Relaxed surfaces of GdSrBi (P4/nmm)

Miller indices refer to the conventional cell with roughly a = 4.8 Å, c = 8.9 Å. A slab's termination, or an adsorbate's site, needn't be the most stable one. Unless it was free, the lattice is the bulk crystal's, which may come from another functional.

A (001) slab (4 Bi, 4 Gd and 4 Sr atoms, net moment 34 μB), relaxed in r2SCAN+rVV10:
12
Lattice="4.8051 0 0 0 4.8051 0 0 0 30.6003" pbc="T T F"
Sr 1.201 1.201 7.702
Bi 3.604 3.604 8.467
Gd 3.604 1.201 10.812
Gd 1.201 3.604 10.812
Bi 1.201 1.201 13.168
Sr 3.604 3.604 13.948
Sr 1.201 1.201 16.652
Bi 3.604 3.604 17.432
Gd 3.604 1.201 19.788
Gd 1.201 3.604 19.788
Bi 1.201 1.201 22.133
Sr 3.604 3.604 22.898

A (001) slab with Sr2 beyond the crystal's formula (2 Bi, 2 Gd and 4 Sr atoms, net moment 17.7 μB), relaxed in r2SCAN+rVV10:
8
Lattice="4.8051 0 0 0 4.8051 0 0 0 27.0187" pbc="T T F"
Sr 3.604 3.604 7.697
Sr 1.201 1.201 10.261
Bi 3.604 3.604 11.217
Gd 3.604 1.201 13.509
Gd 1.201 3.604 13.509
Bi 1.201 1.201 15.802
Sr 3.604 3.604 16.757
Sr 1.201 1.201 19.322

A (001) slab with Bi2Gd4 beyond the crystal's formula (8 Bi, 10 Gd and 6 Sr atoms, net moment 80.9 μB), relaxed in r2SCAN+rVV10:
24
Lattice="4.8051 0 0 0 9.6103 0 0 0 30.6003" pbc="T T F"
Sr 1.201 3.606 7.726
Gd 1.201 8.41 8.117
Bi 3.604 1.125 8.403
Bi 3.604 6.085 8.406
Gd 3.604 3.603 10.714
Gd 1.201 1.178 10.757
Gd 1.201 6.032 10.759
Gd 3.604 8.412 10.821
Bi 1.201 3.6 13.12
Bi 1.201 8.415 13.191
Sr 3.604 5.997 13.943
Sr 3.604 1.212 13.957
Sr 1.201 3.593 16.643
Sr 1.201 8.418 16.657
Bi 3.604 6.001 17.41
Bi 3.604 1.205 17.48
Gd 3.604 3.627 19.843
Gd 1.201 6.004 19.779
Gd 3.604 8.384 19.841
Gd 1.201 1.202 19.887
Bi 1.201 3.68 22.197
Bi 1.201 8.33 22.195
Gd 3.604 6.005 22.484
Sr 3.604 1.2 22.875
